Relaxed structures from a DFT study of these cases:
- a Si dangling bond (backed by three N) with P in place of the Si near the interface of Si3N4 on the polar faces of GaN
- a Si dangling bond (backed by three N) near the interface of Si3N4 on the polar faces of GaN

They can include metastable forms and reference structures, such as a clean host or a free molecule. Learned potentials proposed many of the starting structures, and made any amorphous part.

A periodic cell (Ga75H20N146PSi49, charge +1, net moment 1 μB), relaxed in r2SCAN:
291
Lattice="11.4786 0 0 -0.4415 11.4701 0 -0.2932 -0.2245 23.9293" pbc="T T T"
H 7.323 10.284 0.025
N 10.209 1.216 0.487
N 0.071 6.624 0.564
N 9.259 4.372 0.678
N 6.154 4.935 0.687
N 1.726 0.434 0.823
N 7.047 1.94 0.8
N 3.91 2.716 0.823
N 3.107 5.771 0.839
N 2.205 8.851 0.827
N 10.576 9.628 0.789
N 4.338 11.088 0.78
N 0.862 3.569 0.874
N 8.344 7.348 0.92
N 5.309 8.077 0.877
N 7.462 10.391 1.018
Ga 8.781 2.489 1.269
Ga 9.274 10.959 1.347
Ga 0.457 1.682 1.383
Ga 5.744 3.126 1.417
Ga 11.013 4.862 1.436
Ga 7.918 5.547 1.412
Ga 4.77 6.291 1.423
Ga 1.825 7.024 1.367
Ga 10.175 7.833 1.362
Ga 0.88 10.182 1.384
Ga 6.57 0.253 1.455
Ga 3.41 0.897 1.454
Ga 2.66 4.085 1.49
Ga 3.951 9.337 1.49
Ga 7.041 8.605 1.562
N 0.395 1.738 3.348
N 8.832 2.496 3.277
N 11.007 4.825 3.349
N 7.906 5.537 3.338
N 1.732 7.082 3.348
N 10.14 7.841 3.316
N 9.255 10.932 3.313
N 6.566 0.187 3.404
N 3.508 0.948 3.399
N 5.694 3.253 3.363
N 2.619 4.002 3.419
N 4.855 6.312 3.373
N 3.943 9.358 3.406
N 0.849 10.122 3.356
N 7.035 8.606 3.462
Ga 1.717 0.445 3.998
Ga 10.129 1.233 4.003
Ga 7.05 1.985 3.967
Ga 3.941 2.728 4.038
Ga 0.844 3.506 4.008
Ga 9.244 4.262 3.979
Ga 6.142 5.023 4.013
Ga 3.06 5.806 3.998
Ga -0.016 6.597 4.021
Ga 8.382 7.323 4.009
Ga 2.153 8.858 4.02
Ga 10.566 9.641 3.985
Ga 7.489 10.42 4.016
Ga 5.263 8.084 4.059
Ga 4.375 11.153 4.057
N 7.031 1.985 5.932
N 9.237 4.275 5.928
N 8.366 7.338 5.948
N 10.554 9.646 5.939
N 1.713 0.456 5.964
N 10.119 1.223 5.961
N 3.928 2.741 5.982
N 0.836 3.51 5.959
N 6.139 5.032 5.952
N 3.047 5.806 5.952
N -0.041 6.582 5.963
N 5.248 8.093 5.988
N 2.152 8.875 5.966
N 7.478 10.411 5.962
N 4.365 11.158 5.997
Ga 6.582 0.206 6.601
Ga 3.469 0.964 6.626
Ga 0.404 1.731 6.631
Ga 8.787 2.492 6.588
Ga 5.699 3.243 6.594
Ga 2.601 4.023 6.605
Ga 11.002 4.788 6.592
Ga 7.907 5.551 6.564
Ga 4.809 6.299 6.601
Ga 1.734 7.088 6.598
Ga 10.124 7.876 6.599
Ga 7.027 8.621 6.575
Ga 3.914 9.37 6.612
Ga 0.832 10.15 6.626
Ga 9.24 10.91 6.614
N 8.772 2.498 8.539
N 5.681 3.239 8.543
N 11.004 4.793 8.543
N 7.892 5.567 8.498
N 4.799 6.291 8.546
N 1.727 7.094 8.538
N 10.119 7.908 8.548
N 7.008 8.628 8.516
N 3.901 9.359 8.55
N 6.56 0.196 8.56
N 3.458 0.972 8.579
N 0.403 1.731 8.603
N 2.589 4.022 8.561
N 0.829 10.154 8.596
N 9.228 10.912 8.572
Ga 9.215 4.302 9.128
Ga -0.046 6.605 9.138
Ga 8.345 7.357 9.12
Ga 5.244 8.086 9.136
Ga 10.098 1.23 9.198
Ga 7.006 1.981 9.188
Ga 3.91 2.756 9.216
Ga 0.843 3.519 9.244
Ga 6.14 5.02 9.153
Ga 3.021 5.805 9.199
Ga 2.142 8.864 9.227
Ga 7.457 10.397 9.184
Ga 4.33 11.144 9.171
Ga 1.72 0.448 9.288
Ga 10.556 9.682 9.284
N 8.344 7.383 11.034
N 10.068 1.248 11.141
N 9.196 4.343 11.052
N 6.14 4.991 11.102
N 2.999 5.81 11.145
N -0.065 6.644 11.057
N 5.242 8.055 11.072
N 4.278 11.1 11.107
N 6.996 1.963 11.158
N 3.899 2.767 11.175
N 0.826 3.535 11.243
N 2.139 8.843 11.186
N 7.435 10.395 11.151
N 1.727 0.44 11.278
N 10.555 9.749 11.318
Ga 10.956 4.877 11.648
Ga 6.482 0.153 11.704
Ga 8.776 2.568 11.7
Ga 7.869 5.629 11.706
Ga 4.794 6.258 11.691
Ga 10.086 7.906 11.735
Ga 6.995 8.591 11.699
Ga 3.928 9.29 11.743
Ga 5.674 3.226 11.771
Ga 1.666 7.059 11.816
Ga 3.504 0.974 11.85
Ga 0.353 1.72 11.857
Ga 2.599 4.061 11.92
Ga 9.128 11.004 11.864
Ga 0.92 10.118 12.014
H 0.211 1.521 13.397
N 6.092 -0.04 13.53
H 3.849 1.152 13.454
N 8.935 2.953 13.558
N 10.77 5.213 13.579
N 8.056 5.777 13.624
N 4.99 6.108 13.588
N 9.967 7.832 13.636
N 6.958 8.284 13.589
N 1.369 7.143 13.74
N 4.024 8.693 13.735
N 2.94 4.266 13.804
N 9.012 -0.004 13.936
N 5.566 3.138 13.861
H -0.032 4.552 13.991
N 1.517 9.846 13.976
H 6.536 3.375 14.1
Si 9.128 4.582 14.075
Si 8.371 7.417 14.145
H 4.239 9.63 14.112
Si 5.463 7.618 14.179
Si 4.55 4.652 14.338
Si -0.251 6.846 14.266
H 0.43 2.672 14.42
Si 5.546 1.298 14.525
Si 2.34 8.366 14.467
H 9.309 10.973 14.489
Si 6.943 11.154 14.608
Si 8.799 1.71 14.71
N 0.531 3.406 15.129
N 7.216 1.355 15.261
Si 2.153 3.906 15.265
Si 0.848 10.616 15.284
N 1.486 0.824 15.558
N 9.191 4.35 15.745
N 10.621 10.676 15.712
N 4.615 0.44 15.879
N 10.048 1.854 15.94
N 3.332 2.757 15.892
N 5.64 7.64 15.895
N 8.429 7.827 15.86
N 6.562 10.139 15.906
N -0.429 6.772 16.026
Si 10.595 3.471 16.138
N 4.713 4.837 16.074
N 2.739 8.079 16.149
Si -0.143 0.83 16.315
Si 3.002 1.182 16.308
H 9.016 5.128 16.368
N 1.946 5.242 16.421
Si 6.999 8.552 16.441
Si 9.744 7.549 16.925
Si 4.313 7.958 16.861
N 1.224 10.05 16.936
Si 5.243 10.836 16.875
H 6.408 2.014 16.996
Si 4.564 3.344 16.954
Si 3.458 5.41 17.179
Si 0.491 5.773 17.152
Si -0.434 10.213 17.328
N 4.204 9.587 17.514
N -0.379 4.161 17.597
Si 2.463 9.181 17.604
N 5.681 2.305 17.66
H 6.741 5.921 17.898
N -0.229 0.357 18.049
N 2.617 1.371 17.971
N 10.235 8.914 17.951
N 6.854 0.057 18.136
N 9.311 6.395 18.119
N 3.97 6.754 18.062
N 3.572 4.029 18.224
N 7.056 8.712 18.159
H 2.07 0.637 18.396
H 8.902 2.069 18.519
N 0.522 6.785 18.576
Si 7.845 5.849 18.866
Si 7.352 10.3 18.88
Si 2.742 2.744 18.99
Si 10.128 3.909 19.011
Si 5.883 1.182 19.063
N 8.429 4.296 19.235
N 2.081 8.864 19.343
N 9.482 2.171 19.365
Si 10.501 6.497 19.368
Si 10.35 0.623 19.531
N 8.954 10.633 19.565
Si 6.485 8.058 19.735
Si 10.091 9.269 19.666
Si 4.103 6.372 19.778
N 4.963 -0.114 19.915
Si 1.491 7.322 19.947
N 1.357 3.052 19.994
N 5.136 5.001 19.995
N 3.938 2.335 20.138
N 10.943 4.97 20.076
N 6.471 2.353 20.232
N 2.445 5.921 20.242
N 7.457 6.772 20.299
N 9.863 7.749 20.335
N 4.85 7.93 20.263
N 6.64 9.703 20.326
Si 7.912 3.189 20.43
N 2.188 0.346 20.53
Si 1.139 4.687 20.626
N -0.022 9.894 20.584
Si 1.733 10.083 20.597
Si 5.116 3.426 20.65
Si 3.836 0.76 20.792
Si 4.779 9.713 20.803
Si 1.178 1.617 21.077
H -0.392 10.668 21.148
N 11.038 0.917 21.178
Si 8.676 7.311 21.496
N 0.665 7.411 21.595
H 0.112 8.266 21.587
N 3.144 9.874 21.695
Si 7.279 10.061 21.919
N 7.805 3.746 22.009
N 8.427 0.261 22.189
N 0.825 4.859 22.339
N 8.196 8.697 22.339
N 4.722 3.608 22.395
N 9.576 5.991 22.387
N 5.55 10.126 22.4
N 4.181 0.936 22.46
N 1.807 2.331 22.537
H 7.656 0.772 22.642
Si 9.89 1.226 22.583
N 10.352 2.976 22.585
Si -0.145 6.246 22.679
Si 9.158 4.289 22.824
P 5.768 4.766 22.936
Si 3.527 2.381 23.039
Si 4.085 10.81 22.962
Si 0.528 3.367 23.086
H 1.967 8.626 23.734
H 10.201 9.39 23.698
H 8.004 7.313 23.842
H 5.056 7.921 23.787

A periodic cell (Ga75H20N146PSi49, charge +2), relaxed in r2SCAN:
291
Lattice="11.4786 0 0 -0.4415 11.4701 0 -0.2932 -0.2245 23.9293" pbc="T T T"
N 10.188 1.255 0.485
N 7 2.322 0.493
N 0.088 6.649 0.545
N 6.347 4.837 0.602
N 9.325 4.424 0.719
N 1.711 0.443 0.805
N 3.901 2.709 0.83
N 3.125 5.756 0.797
N 5.341 8.08 0.801
N 2.223 8.866 0.793
N 10.577 9.655 0.771
N 4.329 11.09 0.755
N 0.849 3.573 0.855
N 8.36 7.378 0.916
N 7.474 10.47 0.97
Ga 4.834 6.256 1.249
Ga 6.516 0.25 1.335
Ga 8.865 2.572 1.268
Ga 1.86 7.036 1.334
Ga 0.464 1.698 1.387
Ga 11.074 4.913 1.449
Ga 7.953 5.581 1.443
Ga 10.194 7.859 1.355
Ga 0.887 10.186 1.368
Ga 9.299 10.988 1.355
Ga 3.387 0.891 1.451
Ga 2.642 4.091 1.467
Ga 7.05 8.64 1.526
Ga 3.969 9.314 1.465
Ga 5.602 3.231 1.597
N 8.808 2.515 3.225
N 6.574 0.267 3.274
N 0.395 1.758 3.341
N 4.888 6.313 3.265
N 1.752 7.094 3.313
N 10.157 7.861 3.304
N 0.858 10.134 3.337
N 9.265 10.955 3.302
N 3.504 0.962 3.387
N 5.692 3.27 3.441
N 2.624 4.013 3.396
N 11.022 4.844 3.351
N 7.924 5.568 3.354
N 7.044 8.643 3.421
N 3.962 9.372 3.373
Ga 1.712 0.451 4
Ga 10.133 1.251 3.998
Ga 7.063 2.004 4
Ga 0.853 3.526 4.016
Ga 9.257 4.293 3.98
Ga 6.158 5.081 4.029
Ga 3.091 5.823 3.957
Ga 0.005 6.621 4.02
Ga 8.398 7.364 4.006
Ga 5.276 8.082 4.017
Ga 2.166 8.87 4.004
Ga 10.579 9.656 3.984
Ga 7.491 10.455 3.976
Ga 4.383 11.172 4.019
Ga 3.903 2.732 4.074
N 10.117 1.244 5.942
N 7.037 1.996 5.928
N 9.24 4.285 5.915
N 6.143 5.051 5.948
N 3.06 5.82 5.916
N 8.37 7.361 5.935
N 5.254 8.1 5.946
N 2.158 8.889 5.944
N 10.555 9.663 5.928
N 7.47 10.437 5.917
N 1.714 0.467 5.955
N 3.925 2.753 5.99
N 0.841 3.524 5.953
N -0.034 6.599 5.953
N 4.379 11.174 5.955
Ga 6.582 0.216 6.607
Ga 3.472 0.968 6.626
Ga 0.407 1.744 6.633
Ga 8.793 2.509 6.599
Ga 5.698 3.262 6.599
Ga 2.602 4.047 6.611
Ga 11.007 4.805 6.593
Ga 7.914 5.572 6.564
Ga 4.809 6.318 6.601
Ga 1.745 7.1 6.589
Ga 10.129 7.892 6.602
Ga 7.025 8.64 6.559
Ga 3.923 9.38 6.59
Ga 0.835 10.159 6.626
Ga 9.236 10.926 6.603
N 8.771 2.509 8.535
N 5.681 3.25 8.535
N 11.002 4.804 8.535
N 7.893 5.578 8.49
N 4.798 6.303 8.536
N 1.728 7.102 8.525
N 10.118 7.918 8.542
N 7.005 8.641 8.496
N 3.902 9.369 8.525
N 6.559 0.206 8.551
N 3.458 0.977 8.568
N 0.4 1.739 8.594
N 2.588 4.035 8.555
N 0.828 10.161 8.587
N 9.223 10.922 8.556
Ga 9.215 4.314 9.133
Ga -0.046 6.615 9.141
Ga 8.342 7.37 9.119
Ga 5.243 8.098 9.136
Ga 10.096 1.237 9.201
Ga 7.003 1.99 9.193
Ga 3.907 2.764 9.216
Ga 0.841 3.528 9.246
Ga 6.138 5.032 9.156
Ga 3.02 5.817 9.204
Ga 2.144 8.872 9.225
Ga 7.454 10.406 9.187
Ga 4.327 11.148 9.172
Ga 1.718 0.453 9.288
Ga 10.554 9.692 9.286
N 8.336 7.388 11.03
N 10.062 1.251 11.137
N 9.192 4.346 11.051
N 6.135 4.996 11.097
N 2.992 5.816 11.143
N -0.071 6.647 11.057
N 5.236 8.06 11.067
N 7.427 10.399 11.148
N 4.272 11.102 11.1
N 6.99 1.968 11.154
N 3.893 2.77 11.166
N 0.819 3.538 11.236
N 2.135 8.847 11.181
N 1.719 0.442 11.267
N 10.548 9.753 11.315
Ga 6.473 0.159 11.706
Ga 8.77 2.571 11.704
Ga 10.951 4.88 11.657
Ga 7.862 5.632 11.709
Ga 4.788 6.261 11.696
Ga 10.079 7.909 11.74
Ga 6.987 8.594 11.707
Ga 5.665 3.23 11.777
Ga 1.659 7.062 11.824
Ga 3.923 9.293 11.752
Ga 3.495 0.977 11.851
Ga 0.349 1.723 11.856
Ga 2.592 4.064 11.922
Ga 9.12 11.008 11.872
Ga 0.915 10.12 12.018
H 3.811 1.141 13.445
H 0.213 1.518 13.394
N 6.077 -0.034 13.528
N 8.928 2.948 13.56
N 10.762 5.206 13.587
N 8.048 5.77 13.624
N 4.979 6.102 13.588
N 9.955 7.828 13.639
N 6.946 8.275 13.593
N 1.353 7.146 13.744
N 4.013 8.69 13.738
N 2.916 4.275 13.798
N 8.998 -0.007 13.934
N 5.551 3.135 13.853
H -0.042 4.545 14.005
N 1.504 9.844 13.981
H 6.518 3.378 14.099
Si 9.119 4.575 14.082
H 4.228 9.624 14.122
Si 8.359 7.409 14.15
Si 5.449 7.609 14.188
Si 4.527 4.649 14.344
Si -0.265 6.841 14.275
H 0.403 2.659 14.446
Si 5.534 1.302 14.535
Si 2.33 8.361 14.477
H 9.291 10.968 14.491
Si 6.927 11.153 14.607
Si 8.785 1.708 14.714
N 0.51 3.395 15.151
N 7.202 1.353 15.266
Si 2.14 3.895 15.264
Si 0.826 10.606 15.289
N 1.464 0.811 15.577
N 10.596 10.668 15.719
N 3.329 2.721 15.838
N 9.172 4.341 15.754
N 4.607 0.426 15.88
N 5.627 7.627 15.902
N 8.412 7.806 15.869
N 6.55 10.13 15.9
N 10.026 1.844 15.953
N -0.46 6.757 16.036
N 4.682 4.822 16.076
Si 10.572 3.461 16.161
N 2.732 8.069 16.159
Si -0.162 0.822 16.32
Si 2.99 1.169 16.309
H 8.982 5.117 16.374
N 1.923 5.248 16.401
Si 6.983 8.543 16.438
Si 9.715 7.523 16.943
Si 4.304 7.921 16.889
N 1.2 10.03 16.938
Si 5.226 10.819 16.867
H 6.377 2.021 17.01
Si 4.51 3.328 16.955
Si 0.483 5.77 17.149
Si 3.427 5.385 17.202
Si -0.456 10.197 17.329
N 4.197 9.572 17.52
N 11.064 4.146 17.629
Si 2.455 9.172 17.593
N 5.653 2.308 17.68
N 2.637 1.346 17.986
H 6.734 5.824 17.986
N 10.21 8.901 17.962
N 6.852 0.052 18.126
N 11.228 0.351 18.058
N 3.973 6.719 18.09
N 3.488 3.99 18.177
N 9.289 6.372 18.159
N 7.053 8.708 18.156
H 2.089 0.607 18.396
H 8.875 2.08 18.563
N 0.521 6.788 18.569
Si 7.351 10.297 18.865
Si 2.739 2.741 18.99
Si 7.834 5.85 18.958
Si 5.888 1.172 19.052
Si 10.154 3.916 19.078
N 2.073 8.86 19.333
N 9.448 2.17 19.418
Si 10.511 6.504 19.379
Si 10.34 0.609 19.537
N 8.471 4.347 19.472
N 8.945 10.625 19.585
Si 6.463 8.076 19.729
Si 10.09 9.265 19.672
Si 4.166 6.299 19.831
N 4.952 -0.102 19.917
Si 1.519 7.304 19.928
N 1.332 3.034 19.996
N 10.982 4.993 20.101
N 3.91 2.389 20.206
N 5.192 5.061 20.242
N 2.451 5.898 20.242
N 4.837 7.95 20.249
N 6.478 2.325 20.251
N 7.456 6.834 20.335
N 6.627 9.723 20.311
N 9.88 7.75 20.36
N 2.185 0.336 20.524
Si 7.896 3.127 20.476
Si 1.173 4.687 20.618
N -0.026 9.893 20.59
Si 1.727 10.07 20.583
Si 5.125 3.495 20.678
Si 3.827 0.787 20.776
Si 4.758 9.696 20.773
Si 1.185 1.61 21.068
N 11.036 0.918 21.195
H -0.392 10.656 21.166
Si 8.665 7.353 21.495
N 0.679 7.408 21.596
H 0.139 8.271 21.584
N 3.123 9.814 21.687
Si 7.256 10.065 21.892
N 8.42 0.28 22.174
N 7.662 3.693 22.244
N 0.825 4.856 22.34
N 9.548 5.979 22.385
N 8.203 8.737 22.357
N 5.535 10.118 22.391
N 4.103 0.856 22.468
N 1.809 2.334 22.54
N 4.974 3.322 22.465
H 7.646 0.765 22.635
Si 9.89 1.225 22.561
N 10.293 2.999 22.554
Si -0.134 6.25 22.654
Si 9.174 4.333 22.891
Si 4.038 10.749 22.919
Si 3.541 2.33 23.03
Si 0.523 3.372 23.065
P 6.347 3.442 23.304
H 5.097 7.981 23.715
H 1.979 8.638 23.699
H 10.193 9.412 23.681
H 8.016 7.308 23.834
H 7.163 10.053 23.91

A periodic cell (Ga75H20N146PSi49, charge +1, net moment 1 μB), relaxed in r2SCAN:
291
Lattice="11.4786 0 0 -0.4415 11.4701 0 -0.2932 -0.2245 23.9293" pbc="T T T"
N 10.136 1.3 0.451
N 6.953 2.354 0.547
N 0.075 6.668 0.549
N 6.279 4.872 0.68
N 1.68 0.459 0.817
N 3.872 2.719 0.843
N 9.304 4.461 0.758
N 3.107 5.776 0.827
N 5.317 8.097 0.813
N 2.203 8.885 0.802
N 10.546 9.678 0.769
N 4.309 11.109 0.76
N 0.84 3.597 0.868
N 8.332 7.4 0.92
N 7.433 10.512 0.981
Ga 6.491 0.32 1.337
Ga 8.839 2.593 1.264
Ga 4.82 6.268 1.268
Ga 1.84 7.055 1.341
Ga 10.17 7.878 1.345
Ga 9.267 11.036 1.32
Ga 0.413 1.716 1.356
Ga 0.858 10.202 1.366
Ga 3.358 0.905 1.452
Ga 2.622 4.105 1.478
Ga 11.058 4.932 1.458
Ga 7.923 5.608 1.464
Ga 7.029 8.677 1.514
Ga 3.952 9.337 1.471
Ga 5.562 3.244 1.636
N 8.788 2.534 3.237
N 6.551 0.291 3.287
N 0.373 1.774 3.332
N 4.87 6.331 3.287
N 1.734 7.11 3.325
N 10.139 7.875 3.302
N 0.838 10.146 3.339
N 9.245 10.974 3.288
N 3.484 0.975 3.393
N 2.609 4.026 3.411
N 11.009 4.86 3.364
N 7.904 5.587 3.375
N 7.027 8.664 3.418
N 3.945 9.389 3.381
N 5.667 3.285 3.478
Ga 1.689 0.467 3.99
Ga 10.113 1.266 3.99
Ga 7.048 2.021 4.011
Ga 0.835 3.535 4.013
Ga 9.241 4.307 3.983
Ga 6.139 5.098 4.043
Ga 3.075 5.837 3.961
Ga -0.013 6.638 4.022
Ga 8.38 7.384 4.005
Ga 5.262 8.1 4.019
Ga 2.149 8.886 4.005
Ga 10.555 9.674 3.972
Ga 7.473 10.477 3.966
Ga 4.367 11.189 4.021
Ga 3.881 2.742 4.088
N 10.105 1.251 5.942
N 7.026 2.005 5.942
N 9.23 4.294 5.923
N 3.049 5.828 5.925
N 8.359 7.372 5.939
N 2.147 8.897 5.948
N 10.541 9.672 5.923
N 7.458 10.447 5.916
N 1.701 0.475 5.952
N 3.912 2.758 6.005
N 0.83 3.53 5.956
N 6.132 5.06 5.964
N -0.046 6.608 5.958
N 5.245 8.11 5.952
N 4.368 11.183 5.96
Ga 6.572 0.223 6.609
Ga 3.459 0.972 6.629
Ga 0.396 1.751 6.629
Ga 8.785 2.516 6.601
Ga 5.687 3.268 6.605
Ga 2.59 4.053 6.615
Ga 10.998 4.811 6.593
Ga 7.905 5.581 6.567
Ga 4.799 6.327 6.606
Ga 1.735 7.107 6.589
Ga 10.119 7.902 6.601
Ga 7.016 8.651 6.56
Ga 3.914 9.389 6.591
Ga 0.822 10.167 6.62
Ga 9.224 10.933 6.599
N 8.768 2.509 8.539
N 5.677 3.25 8.542
N 10.999 4.803 8.537
N 7.89 5.579 8.495
N 4.795 6.303 8.541
N 1.725 7.1 8.525
N 10.115 7.918 8.543
N 7.004 8.643 8.499
N 3.901 9.37 8.527
N 6.555 0.205 8.555
N 3.455 0.974 8.571
N 0.396 1.74 8.591
N 2.584 4.035 8.561
N 0.823 10.158 8.582
N 9.219 10.921 8.555
Ga 9.213 4.314 9.135
Ga -0.049 6.614 9.141
Ga 8.34 7.369 9.122
Ga 5.242 8.099 9.137
Ga 10.094 1.235 9.2
Ga 7 1.99 9.195
Ga 3.904 2.761 9.221
Ga 0.838 3.526 9.248
Ga 6.136 5.031 9.16
Ga 3.018 5.816 9.207
Ga 2.142 8.87 9.22
Ga 7.452 10.407 9.191
Ga 4.324 11.148 9.179
Ga 1.713 0.451 9.283
Ga 10.55 9.691 9.286
N 8.34 7.378 11.033
N 10.066 1.241 11.134
N 9.196 4.339 11.052
N 6.139 4.987 11.102
N 2.998 5.809 11.146
N -0.068 6.638 11.056
N 5.244 8.052 11.067
N 4.278 11.095 11.107
N 6.994 1.962 11.155
N 3.896 2.761 11.168
N 0.825 3.53 11.239
N 2.143 8.835 11.172
N 7.43 10.394 11.153
N 1.718 0.431 11.253
N 10.551 9.743 11.314
Ga 6.476 0.155 11.718
Ga 8.776 2.561 11.702
Ga 10.956 4.87 11.66
Ga 7.868 5.621 11.717
Ga 4.794 6.254 11.7
Ga 10.084 7.9 11.744
Ga 6.995 8.586 11.708
Ga 5.668 3.218 11.78
Ga 1.662 7.054 11.823
Ga 3.928 9.284 11.751
Ga 3.488 0.966 11.864
Ga 0.354 1.71 11.852
Ga 2.602 4.055 11.928
Ga 9.126 11 11.877
Ga 0.927 10.109 12.007
H 3.737 1.107 13.439
H 0.224 1.496 13.389
N 6.102 -0.015 13.546
N 8.951 2.928 13.555
N 10.777 5.189 13.588
N 8.064 5.748 13.631
N 5.001 6.091 13.589
N 9.966 7.808 13.639
N 6.966 8.262 13.592
N 1.363 7.128 13.743
N 4.039 8.674 13.729
N 2.945 4.267 13.798
N 9.023 -0.025 13.931
N 5.578 3.121 13.864
N 1.549 9.823 13.943
H -0.024 4.528 14.003
H 6.548 3.374 14.089
Si 9.138 4.553 14.088
H 4.243 9.607 14.121
Si 8.373 7.389 14.157
Si 5.471 7.598 14.19
Si -0.254 6.824 14.283
H 0.448 2.639 14.441
Si 4.551 4.641 14.352
Si 2.356 8.337 14.468
H 9.325 10.947 14.483
Si 5.6 1.312 14.581
Si 6.957 11.143 14.618
Si 8.833 1.691 14.716
N 0.547 3.383 15.137
N 7.256 1.345 15.289
Si 2.17 3.892 15.268
Si 0.874 10.582 15.251
N 1.516 0.782 15.559
N 10.64 10.632 15.655
N 3.363 2.719 15.841
N 9.197 4.296 15.755
N 4.649 0.435 15.896
N 10.09 1.815 15.934
N 5.651 7.62 15.9
N 8.42 7.778 15.872
N 6.578 10.125 15.913
N -0.456 6.731 16.035
N 4.706 4.822 16.08
N 2.77 8.04 16.142
Si 10.62 3.44 16.162
Si -0.11 0.773 16.297
Si 3.024 1.167 16.311
H 8.995 5.057 16.392
N 1.943 5.247 16.394
Si 7.003 8.532 16.448
Si 4.33 7.91 16.887
N 1.226 9.966 16.877
Si 5.253 10.818 16.891
Si 4.537 3.331 16.971
Si 9.709 7.468 16.955
H 6.417 2.038 17.06
Si 3.442 5.386 17.202
Si 0.495 5.748 17.152
Si -0.427 10.124 17.265
N 4.211 9.563 17.51
N -0.377 4.165 17.611
Si 2.476 9.15 17.584
N 5.677 2.32 17.711
N 10.216 8.863 17.933
N -0.163 0.253 18
N 2.648 1.348 17.983
H 6.75 5.714 18.027
N 6.847 0.048 18.149
N 3.988 6.718 18.091
N 3.503 3.992 18.177
N 9.278 6.315 18.172
N 7.058 8.698 18.161
H 9.038 2.069 18.29
H 2.072 0.621 18.38
N 0.518 6.781 18.565
Si 7.358 10.291 18.876
Si 2.764 2.742 18.997
Si 7.84 5.745 19.014
Si 5.905 1.187 19.099
N 9.637 2.135 19.12
Si 10.175 3.864 19.064
N 2.067 8.868 19.322
Si 10.389 0.606 19.426
Si 10.51 6.473 19.381
N 8.963 10.63 19.526
N 8.506 4.264 19.557
Si 10.088 9.258 19.642
Si 6.474 8.051 19.732
Si 4.168 6.297 19.84
N 4.954 -0.11 19.936
Si 1.512 7.311 19.92
N 1.366 3.047 19.997
N 11.002 4.967 20.092
N 3.943 2.382 20.199
N 2.453 5.914 20.239
N 6.492 2.331 20.306
N 5.184 5.06 20.253
N 7.458 6.803 20.341
N 9.876 7.745 20.34
N 4.841 7.943 20.25
N 6.637 9.698 20.32
N 2.177 0.351 20.53
Si 7.99 3.01 20.633
Si 1.185 4.694 20.62
N -0.039 9.907 20.572
Si 1.715 10.083 20.575
Si 5.157 3.494 20.696
Si 3.825 0.789 20.783
Si 4.754 9.685 20.776
N 11.002 0.975 21.124
Si 1.167 1.63 21.061
H -0.418 10.672 21.137
Si 8.671 7.337 21.49
N 0.672 7.422 21.588
H 0.122 8.279 21.569
N 3.106 9.818 21.684
Si 7.245 10.02 21.911
N 8.379 0.202 22.181
N 0.848 4.879 22.345
H 7.554 0.748 22.44
Si 9.78 1.327 22.415
N 7.573 3.819 22.356
N 9.556 5.996 22.391
N 8.193 8.698 22.371
N 5.513 10.089 22.4
N 4.094 0.866 22.477
N 1.785 2.342 22.547
N 4.933 3.356 22.494
N 10.29 3.071 22.592
Si -0.133 6.26 22.65
Si 9.137 4.373 22.926
Si 4.023 10.752 22.92
Si 3.522 2.342 23.038
Si 0.511 3.401 23.076
P 6.295 3.517 23.35
H 5.067 7.993 23.726
H 1.961 8.655 23.708
H 10.171 9.43 23.678
H 7.992 7.336 23.835
H 7.084 10.177 23.911
